Relaxed structures from a DFT study of an N vacancy near the interface of Si3N4 on the polar faces of GaN

They can include metastable forms and reference structures, such as a clean host or a free molecule. Learned potentials proposed many of the starting structures, and made any amorphous part.

A reaction's end (Ga75H22N145Si50, charge +2), relaxed in HSE06:
292
Lattice="11.4786 0 0 -0.4415 11.4701 0 -0.2932 -0.2245 23.9293" pbc="T T T"
H 7.233 10.277 0.007
N 10.183 1.24 0.431
N 0.039 6.634 0.527
H 0.568 3.732 0.617
N 9.183 4.408 0.661
N 6.132 4.979 0.75
N 1.738 0.373 0.806
N 7.026 1.948 0.784
N 3.853 2.694 0.838
N 3.078 5.779 0.826
N 2.195 8.822 0.813
N 10.553 9.639 0.766
N 4.313 11.087 0.773
N 8.31 7.359 0.913
N 5.279 8.089 0.876
N 7.414 10.393 0.992
Ga 8.753 2.494 1.262
Ga 9.209 10.933 1.313
Ga 6.537 0.263 1.443
Ga 0.356 1.38 1.409
Ga 5.755 3.16 1.399
Ga 10.843 5.022 1.399
Ga 4.792 6.295 1.403
Ga 1.794 7.017 1.373
Ga 10.121 7.867 1.353
Ga 0.874 10.117 1.382
Ga 3.404 0.877 1.467
Ga 7.832 5.573 1.45
Ga 3.934 9.338 1.489
Ga 2.917 4.147 1.584
Ga 7.006 8.612 1.562
N 0.373 1.729 3.292
N 8.812 2.498 3.257
N 10.997 4.812 3.269
N 1.71 7.077 3.339
N 10.12 7.835 3.301
N 0.828 10.111 3.345
N 9.235 10.931 3.281
N 6.546 0.191 3.39
N 3.487 0.937 3.401
N 5.666 3.254 3.352
N 2.597 3.996 3.418
N 7.89 5.543 3.362
N 4.824 6.311 3.366
N 3.922 9.356 3.402
N 7.015 8.606 3.457
Ga 1.713 0.425 4.01
Ga 10.088 1.226 3.999
Ga 7.023 1.985 3.967
Ga 0.818 3.498 3.981
Ga 9.216 4.257 3.977
Ga 6.115 5.024 4.022
Ga 3.044 5.829 4.025
Ga -0.033 6.601 4.015
Ga 8.36 7.329 4.024
Ga 2.14 8.855 4.028
Ga 10.544 9.638 3.983
Ga 7.463 10.42 4.015
Ga 3.938 2.701 4.06
Ga 5.243 8.08 4.064
Ga 4.364 11.142 4.064
N 10.107 1.217 5.94
N 7.018 1.982 5.923
N 0.82 3.501 5.918
N 9.231 4.269 5.911
N -0.055 6.57 5.943
N 10.539 9.639 5.927
N 1.697 0.45 5.954
N 3.915 2.733 5.981
N 6.125 5.026 5.951
N 3.033 5.799 5.954
N 8.353 7.337 5.95
N 5.236 8.087 5.986
N 2.139 8.867 5.962
N 7.465 10.409 5.952
N 4.354 11.151 5.994
Ga 6.571 0.202 6.609
Ga 3.459 0.953 6.637
Ga 0.39 1.725 6.629
Ga 8.774 2.487 6.588
Ga 5.689 3.239 6.605
Ga 2.586 4.014 6.609
Ga 10.992 4.779 6.591
Ga 7.896 5.547 6.567
Ga 4.801 6.294 6.615
Ga 1.719 7.081 6.607
Ga 10.111 7.869 6.605
Ga 7.014 8.619 6.585
Ga 3.905 9.362 6.621
Ga 0.817 10.14 6.631
Ga 9.225 10.902 6.617
N 8.767 2.492 8.528
N 5.675 3.232 8.542
N 11.001 4.783 8.53
N 7.888 5.558 8.494
N 4.796 6.282 8.547
N 1.722 7.082 8.534
N 10.117 7.897 8.543
N 7.003 8.622 8.518
N 3.899 9.35 8.55
N 6.555 0.189 8.558
N 3.453 0.959 8.576
N 0.396 1.724 8.585
N 2.583 4.012 8.552
N 0.823 10.142 8.587
N 9.222 10.904 8.565
Ga 9.213 4.295 9.132
Ga -0.049 6.594 9.145
Ga 8.341 7.348 9.125
Ga 10.093 1.223 9.198
Ga 7.001 1.973 9.195
Ga 3.905 2.745 9.223
Ga 0.84 3.509 9.248
Ga 6.137 5.011 9.167
Ga 3.02 5.794 9.207
Ga 5.241 8.076 9.15
Ga 2.14 8.853 9.229
Ga 7.45 10.392 9.196
Ga 4.327 11.133 9.185
Ga 1.712 0.436 9.287
Ga 10.552 9.673 9.29
N 9.204 4.335 11.049
N 8.347 7.372 11.034
N 10.067 1.239 11.132
N 6.146 4.978 11.11
N 3.009 5.797 11.145
N -0.058 6.629 11.058
N 5.249 8.04 11.079
N 4.283 11.085 11.114
N 6.997 1.957 11.155
N 3.9 2.752 11.171
N 0.833 3.525 11.233
N 2.148 8.827 11.178
N 7.432 10.39 11.159
N 1.72 0.422 11.257
N 10.556 9.737 11.313
Ga 6.479 0.153 11.721
Ga 8.778 2.56 11.701
Ga 10.964 4.862 11.658
Ga 7.876 5.618 11.718
Ga 4.802 6.243 11.712
Ga 10.092 7.892 11.734
Ga 7.001 8.581 11.708
Ga 0.357 1.708 11.847
Ga 5.67 3.212 11.781
Ga 1.677 7.046 11.82
Ga 3.934 9.274 11.753
Ga 3.492 0.957 11.863
Ga 2.608 4.047 11.927
Ga 9.13 10.998 11.868
Ga 0.931 10.1 12.007
H 3.737 1.11 13.446
H 0.217 1.517 13.39
N 6.104 0.01 13.553
N 8.946 2.948 13.55
N 10.797 5.194 13.588
N 8.085 5.768 13.63
N 5.016 6.086 13.606
N 9.992 7.812 13.629
N 6.979 8.27 13.596
N 1.396 7.128 13.74
N 4.055 8.669 13.743
N 2.947 4.271 13.804
N 9.023 -0.002 13.937
N 5.574 3.124 13.876
H -0.015 4.532 14.011
N 1.565 9.813 13.956
H 6.543 3.379 14.097
Si 9.154 4.568 14.079
Si 8.397 7.409 14.147
H 4.264 9.602 14.126
Si 5.491 7.596 14.194
Si -0.223 6.832 14.261
Si 4.55 4.638 14.364
H 0.45 2.657 14.466
Si 2.379 8.335 14.478
H 9.319 10.973 14.487
Si 5.608 1.335 14.586
Si 6.959 11.179 14.622
Si 8.836 1.715 14.714
N 0.553 3.396 15.164
Si 0.898 10.598 15.249
N 7.259 1.372 15.292
Si 2.174 3.907 15.274
N 1.524 0.804 15.512
N 9.205 4.324 15.746
N 10.673 10.649 15.672
N 4.656 0.468 15.908
N 10.099 1.837 15.913
N 3.362 2.742 15.859
N 5.687 7.642 15.907
N 8.462 7.853 15.854
N 6.585 10.172 15.928
N -0.395 6.784 16.013
N 4.697 4.829 16.098
Si 10.612 3.46 16.173
N 2.8 8.043 16.172
Si -0.098 0.806 16.27
Si 3.021 1.178 16.284
H 9.041 5.114 16.353
N 1.944 5.252 16.409
Si 7.031 8.584 16.43
Si 9.799 7.582 16.888
Si 4.372 7.929 16.898
N 1.285 10.031 16.893
Si 5.266 10.864 16.91
Si 4.527 3.339 16.99
H 6.398 2.044 17.063
Si 0.487 5.752 17.148
Si 3.438 5.392 17.205
Si -0.367 10.197 17.287
N 4.244 9.577 17.529
N 11.064 4.215 17.618
Si 2.51 9.169 17.587
N 5.681 2.352 17.726
H 6.794 6.052 17.843
N 2.587 1.351 17.937
N 10.299 8.914 17.933
N -0.147 0.313 17.998
N 9.391 6.435 18.087
N 4.052 6.7 18.105
N 7.078 8.765 18.149
N 6.841 0.117 18.173
N 3.493 4.004 18.218
H 2.016 0.618 18.327
H 8.746 2.148 18.648
N 0.594 6.747 18.589
Si 7.92 5.999 18.789
Si 2.663 2.727 18.941
Si 7.362 10.358 18.867
Si 10.053 3.897 19.043
Si 5.909 1.272 19.144
N 9.639 2.213 19.127
N 8.347 4.435 19.342
N 2.103 8.856 19.332
Si 10.353 0.683 19.392
Si 10.555 6.52 19.366
N 8.969 10.674 19.499
Si 10.102 9.301 19.625
Si 6.487 8.128 19.705
Si 4.266 6.287 19.816
Si 1.595 7.279 19.92
N 4.971 -0.055 19.961
N 1.292 3.033 19.994
N 10.921 4.985 20.083
N 3.772 2.307 20.161
N 5.412 4.912 20.195
N 7.484 6.864 20.245
N 2.548 5.869 20.273
N 9.889 7.779 20.317
N 4.884 7.931 20.271
N 6.629 9.756 20.31
N 6.375 2.486 20.365
Si 7.087 4.053 20.417
N 2.124 0.325 20.527
Si 1.13 4.681 20.58
N -0.035 9.89 20.587
Si 1.708 10.066 20.573
Si 3.761 0.737 20.802
Si 4.877 3.368 20.754
Si 4.774 9.745 20.79
N 10.975 0.94 21.135
Si 1.115 1.598 21.057
H -0.397 10.693 21.109
Si 8.671 7.39 21.45
H 0.145 8.244 21.492
N 0.688 7.382 21.551
N 3.133 9.893 21.667
Si 7.248 10.09 21.903
N 8.36 0.278 22.166
N 7.34 4.312 22.165
N 0.763 4.854 22.318
N 8.188 8.746 22.329
N 4.495 3.641 22.421
N 9.53 6.039 22.361
N 5.524 10.155 22.398
H 7.563 0.82 22.516
N 4.038 0.941 22.489
Si 9.799 1.237 22.462
N 10.084 3.035 22.511
N 1.6 2.306 22.604
H 5.464 6.136 22.573
Si -0.187 6.26 22.605
Si 8.933 4.425 22.809
Si 0.289 3.375 22.913
Si 5.767 4.734 22.919
Si 4.043 10.827 22.945
Si 3.414 2.416 23.038
H 1.957 8.6 23.722
H 10.181 9.392 23.677
H 7.964 7.309 23.834
H 5.031 7.926 23.788

A reaction's end (Ga75H22N145Si50, charge +2), relaxed in HSE06:
292
Lattice="11.4786 0 0 -0.4415 11.4701 0 -0.2932 -0.2245 23.9293" pbc="T T T"
H 7.224 10.291 0.004
N 10.169 1.237 0.429
N 0.036 6.622 0.524
N 9.203 4.394 0.668
N 1.709 0.4 0.81
N 6.995 1.959 0.788
N 3.817 2.716 0.832
N 6.137 4.977 0.752
N 3.052 5.777 0.811
N 2.182 8.845 0.805
N 10.538 9.619 0.767
N 4.304 11.089 0.769
N 8.299 7.35 0.906
N 5.262 8.078 0.869
N 7.407 10.396 0.99
Ga 8.735 2.496 1.25
Ga 11.021 4.811 1.323
Ga 10.117 7.825 1.345
Ga 9.213 10.936 1.309
Ga 6.53 0.267 1.443
Ga 0.36 1.494 1.38
Ga 5.716 3.167 1.407
Ga 4.841 6.281 1.423
Ga 1.718 7.079 1.386
Ga 0.84 10.148 1.377
Ga 3.386 0.878 1.453
Ga 2.644 4.042 1.512
Ga 7.872 5.555 1.451
Ga 3.926 9.346 1.485
Ga 7.006 8.612 1.551
N 0.362 1.731 3.297
N 8.798 2.491 3.25
N 10.996 4.795 3.253
N 4.795 6.298 3.346
N 1.709 7.066 3.317
N 10.112 7.827 3.295
N 0.818 10.107 3.339
N 9.224 10.923 3.279
N 6.534 0.187 3.388
N 3.474 0.94 3.39
N 5.651 3.252 3.353
N 2.569 4.011 3.381
N 7.878 5.539 3.361
N 7.001 8.597 3.447
N 3.91 9.353 3.395
Ga 1.695 0.427 3.997
Ga 10.079 1.221 3.989
Ga 7.014 1.983 3.962
Ga 3.917 2.71 4.036
Ga 0.793 3.496 3.996
Ga 9.22 4.254 3.956
Ga 6.109 5.016 4.018
Ga 3.027 5.812 4.025
Ga -0.054 6.573 3.99
Ga 8.353 7.324 4.017
Ga 2.129 8.857 4.022
Ga 10.531 9.63 3.975
Ga 7.453 10.415 4.008
Ga 5.231 8.079 4.055
Ga 4.351 11.147 4.058
N 1.687 0.445 5.946
N 10.096 1.212 5.935
N 7.007 1.979 5.918
N 0.813 3.496 5.927
N 9.224 4.265 5.9
N 6.113 5.025 5.943
N 3.023 5.793 5.946
N -0.061 6.563 5.926
N 8.344 7.333 5.944
N 10.53 9.634 5.921
N 7.454 10.403 5.947
N 3.899 2.734 5.963
N 5.225 8.08 5.974
N 2.129 8.859 5.953
N 4.342 11.148 5.987
Ga 6.561 0.198 6.603
Ga 3.447 0.952 6.627
Ga 0.379 1.717 6.626
Ga 8.765 2.485 6.58
Ga 5.676 3.235 6.595
Ga 2.576 4.008 6.611
Ga 10.981 4.776 6.587
Ga 7.889 5.54 6.558
Ga 4.791 6.29 6.612
Ga 1.706 7.075 6.6
Ga 10.105 7.862 6.595
Ga 7.005 8.613 6.579
Ga 3.895 9.359 6.614
Ga 0.806 10.136 6.623
Ga 9.216 10.897 6.61
N 8.759 2.488 8.523
N 5.665 3.228 8.534
N 10.993 4.78 8.527
N 7.88 5.552 8.487
N 4.787 6.278 8.543
N 1.714 7.077 8.528
N 10.11 7.891 8.536
N 6.995 8.617 8.513
N 3.891 9.345 8.543
N 6.547 0.185 8.553
N 3.445 0.957 8.568
N 0.388 1.719 8.583
N 2.576 4.008 8.551
N 0.816 10.137 8.58
N 9.214 10.899 8.56
Ga 9.205 4.29 9.128
Ga -0.057 6.59 9.142
Ga 8.334 7.343 9.12
Ga 5.234 8.073 9.147
Ga 10.084 1.218 9.194
Ga 6.993 1.97 9.189
Ga 3.897 2.74 9.221
Ga 0.831 3.505 9.244
Ga 6.129 5.006 9.162
Ga 3.012 5.79 9.206
Ga 2.132 8.849 9.225
Ga 7.442 10.388 9.191
Ga 4.319 11.13 9.18
Ga 1.705 0.431 9.282
Ga 10.544 9.668 9.284
N 9.198 4.331 11.047
N 8.341 7.368 11.03
N 10.061 1.236 11.129
N 6.141 4.974 11.106
N 3.003 5.794 11.145
N -0.062 6.625 11.056
N 5.244 8.036 11.077
N 4.278 11.081 11.11
N 6.991 1.954 11.151
N 3.894 2.748 11.169
N 0.827 3.521 11.231
N 2.143 8.823 11.175
N 7.426 10.386 11.156
N 1.713 0.417 11.252
N 10.55 9.732 11.309
Ga 6.473 0.15 11.719
Ga 8.772 2.557 11.7
Ga 10.958 4.858 11.656
Ga 7.871 5.614 11.716
Ga 4.797 6.239 11.711
Ga 10.087 7.887 11.733
Ga 6.996 8.576 11.707
Ga 0.351 1.704 11.844
Ga 5.664 3.208 11.778
Ga 1.671 7.043 11.819
Ga 3.928 9.27 11.751
Ga 3.485 0.952 11.861
Ga 2.603 4.043 11.926
Ga 9.124 10.994 11.863
Ga 0.925 10.096 12.004
H 3.724 1.102 13.443
H 0.214 1.515 13.388
N 6.102 0.009 13.554
N 8.944 2.944 13.55
N 10.796 5.19 13.588
N 8.083 5.764 13.629
N 5.013 6.083 13.605
N 9.989 7.807 13.629
N 6.977 8.266 13.596
N 1.394 7.125 13.74
N 4.052 8.667 13.742
N 2.944 4.266 13.805
N 9.021 -0.005 13.937
N 5.571 3.121 13.876
H -0.017 4.528 14.011
N 1.561 9.811 13.957
H 6.54 3.376 14.095
Si 9.153 4.564 14.08
Si 8.395 7.404 14.148
H 4.262 9.6 14.123
Si 5.489 7.593 14.194
Si -0.225 6.828 14.263
Si 4.547 4.634 14.365
H 0.447 2.655 14.472
Si 2.376 8.334 14.479
H 9.317 10.97 14.485
Si 5.609 1.334 14.589
Si 6.957 11.177 14.622
Si 8.837 1.712 14.716
N 0.551 3.394 15.17
N 7.258 1.369 15.293
Si 2.172 3.905 15.276
Si 0.896 10.597 15.251
N 1.523 0.803 15.517
N 9.205 4.322 15.748
N 10.672 10.647 15.675
N 4.656 0.468 15.911
N 10.097 1.835 15.917
N 3.361 2.741 15.864
N 5.687 7.64 15.907
N 8.462 7.847 15.857
N 6.585 10.17 15.929
N -0.395 6.781 16.017
N 4.696 4.827 16.1
Si 10.61 3.458 16.179
N 2.8 8.042 16.173
Si -0.099 0.804 16.276
Si 3.019 1.177 16.29
H 9.036 5.111 16.354
N 1.944 5.25 16.41
Si 7.031 8.582 16.432
Si 9.8 7.578 16.893
Si 4.371 7.928 16.898
N 1.285 10.029 16.894
Si 5.267 10.863 16.912
Si 4.525 3.339 16.994
H 6.397 2.044 17.067
Si 3.438 5.391 17.207
Si 0.488 5.749 17.152
Si -0.366 10.194 17.291
N 4.244 9.576 17.53
N 11.063 4.213 17.627
Si 2.51 9.168 17.59
N 5.681 2.353 17.731
H 6.801 6.048 17.848
N 2.584 1.353 17.943
N 10.301 8.91 17.937
N -0.147 0.31 18.003
N 9.398 6.432 18.095
N 4.051 6.699 18.107
N 6.843 0.117 18.175
N 3.493 4.005 18.223
N 7.08 8.764 18.151
H 2.008 0.623 18.332
H 8.764 2.144 18.63
N 0.603 6.74 18.596
Si 7.926 5.996 18.796
Si 2.66 2.73 18.947
Si 7.365 10.358 18.869
Si 5.91 1.272 19.147
N 9.644 2.209 19.135
Si 10.061 3.892 19.057
N 2.104 8.857 19.336
Si 10.359 0.68 19.404
N 8.353 4.432 19.35
Si 10.563 6.516 19.374
N 8.972 10.671 19.503
Si 10.106 9.298 19.629
Si 6.493 8.128 19.708
Si 4.27 6.288 19.817
Si 1.601 7.278 19.928
N 4.969 -0.055 19.96
N 1.292 3.035 20.001
N 10.927 4.984 20.101
N 3.771 2.312 20.165
N 5.419 4.915 20.202
N 7.489 6.865 20.249
N 2.559 5.872 20.296
N 9.897 7.776 20.323
N 4.888 7.93 20.274
N 6.63 9.758 20.311
N 6.372 2.486 20.372
Si 7.095 4.047 20.424
N 2.122 0.333 20.543
Si 1.128 4.671 20.606
N -0.033 9.892 20.59
Si 1.708 10.072 20.576
Si 3.761 0.74 20.802
Si 4.876 3.374 20.756
Si 4.777 9.745 20.79
N 10.977 0.94 21.142
Si 1.11 1.614 21.077
H -0.396 10.695 21.113
Si 8.678 7.387 21.455
H 0.154 8.244 21.502
N 0.696 7.381 21.561
N 3.135 9.892 21.669
Si 7.255 10.093 21.902
N 8.362 0.283 22.162
N 7.354 4.301 22.172
N 8.192 8.747 22.327
N 4.483 3.656 22.428
N 0.796 4.858 22.351
N 9.533 6.035 22.365
N 5.527 10.152 22.399
H 7.561 0.825 22.499
N 4.057 0.943 22.486
Si 9.803 1.248 22.47
N 10.115 3.04 22.522
N 1.618 2.321 22.612
H 5.473 6.125 22.579
Si -0.188 6.258 22.614
Si 8.954 4.412 22.825
Si 5.789 4.721 22.919
Si 4.048 10.827 22.942
Si 3.409 2.404 23.033
Si 0.319 3.394 23.058
H 2.719 5.498 23.721
H 1.936 8.63 23.713
H 10.163 9.374 23.678
H 7.958 7.293 23.827
H 5.025 7.921 23.782
